Relaxed structures: Tl2HSBr

In Tl2HSBr, a fraction x of the S atoms was replaced by Se. Every composition used one cell of 10 atoms with 2 of these sites, and the atoms and the lattice relaxed.

Tl2HSBr (P21/m), relaxed in LDA (CP2K):
{"group": "P2_1/m", "cell": {"a": 6.275, "b": 4.438, "c": 9.171, "beta": 109.54}, "sites": [["Br", "2e", 0.2411, 0.25, 0.6984], ["H", "2e", 0.4439, 0.25, 0.2295], ["S", "2e", 0.2141, 0.25, 0.1944], ["Tl", "2e", 0.2709, 0.75, 0.4316], ["Tl", "2e", 0.2866, 0.75, 0.997]]}

Tl4H2SeSBr2 (Pm), relaxed in PBEsol (our DFT code):
{"group": "Pm", "cell": {"a": 6.375, "b": 4.609, "c": 9.294, "beta": 109.12}, "sites": [["Br", "1a", 0.2434, 0, 0.6977], ["Br", "1b", 0.7575, 0.5, 0.2985], ["H", "1a", 0.4403, 0, 0.2295], ["H", "1b", 0.5473, 0.5, 0.7745], ["S", "1a", 0.2151, 0, 0.1962], ["Se", "1b", 0.7914, 0.5, 0.8013], ["Tl", "1a", 0.7133, 0, 0.0025], ["Tl", "1a", 0.7347, 0, 0.5592], ["Tl", "1b", 0.2652, 0.5, 0.4332], ["Tl", "1b", 0.2919, 0.5, 0.0075]]}

Tl4H2SeSBr2 (Pm), relaxed in LDA (CP2K):
{"group": "Pm", "cell": {"a": 6.26, "b": 4.512, "c": 9.163, "beta": 108.55}, "sites": [["Br", "1a", 0.2386, 0, 0.6972], ["Br", "1b", 0.762, 0.5, 0.299], ["H", "1a", 0.4443, 0, 0.2284], ["H", "1b", 0.545, 0.5, 0.7764], ["S", "1a", 0.2156, 0, 0.1971], ["Se", "1b", 0.7927, 0.5, 0.8005], ["Tl", "1a", 0.7129, 0, 0.0047], ["Tl", "1a", 0.7253, 0, 0.5571], ["Tl", "1b", 0.2715, 0.5, 0.435], ["Tl", "1b", 0.292, 0.5, 0.0045]]}
